Relaxed structures: P63/mmc La(0001) on Fm-3m LaP(100)

12 cells of La(0001) on 8 of LaP(100), with [5-1-40] along [01-3]; the film is strained by +4.9% and −4.5% in the plane and −0.3% along its normal. The learned potential PET-MAD placed the film on the substrate, for up to three pairs of terminations. DFT then relaxed up to 6 Å on each side of the interface, with the rest of the substrate held and the rest of the film rigid, and the same atoms of each slab alone.

The strained slab of P63/mmc La(0001) alone (La48), relaxed in r2SCAN+rVV10:
48
Lattice="4.2778 8.5556 0 -12.8334 8.5556 0 0 0 22.4" pbc="T T F"
La -0.521 3.515 6.893
La -3.693 5.635 6.888
La -0.152 7.037 6.891
La -6.942 7.791 6.895
La 3.443 8.465 6.904
La -3.361 9.197 6.917
La -10.111 9.91 6.887
La 0.186 10.642 6.909
La -6.568 11.314 6.89
La -2.975 12.743 6.901
La -9.776 13.476 6.915
La -6.232 14.919 6.91
La 0.824 1.649 9.67
La -2.39 3.761 9.693
La 1.185 5.189 9.686
La -5.592 5.927 9.672
La -2.012 7.329 9.695
La -8.806 8.039 9.695
La 1.539 8.766 9.669
La -5.232 9.469 9.685
La -1.674 10.899 9.702
La -8.427 11.607 9.693
La -4.876 13.045 9.67
La -8.091 15.178 9.704
La -0.468 3.587 12.757
La -3.676 5.726 12.757
La -0.111 7.152 12.757
La -6.885 7.864 12.757
La 3.453 8.577 12.757
La -3.32 9.29 12.757
La -10.093 10.003 12.757
La 0.245 10.716 12.757
La -6.528 11.429 12.757
La -2.963 12.855 12.757
La -9.736 13.568 12.757
La -6.172 14.994 12.757
La -1.655 1.93 15.512
La -4.864 4.069 15.512
La -1.299 5.495 15.512
La -8.072 6.208 15.512
La 2.266 6.921 15.512
La -4.507 7.634 15.512
La -11.28 8.347 15.512
La -0.942 9.06 15.512
La -7.716 9.773 15.512
La -4.151 11.199 15.512
La -10.924 11.912 15.512
La -7.359 13.338 15.512
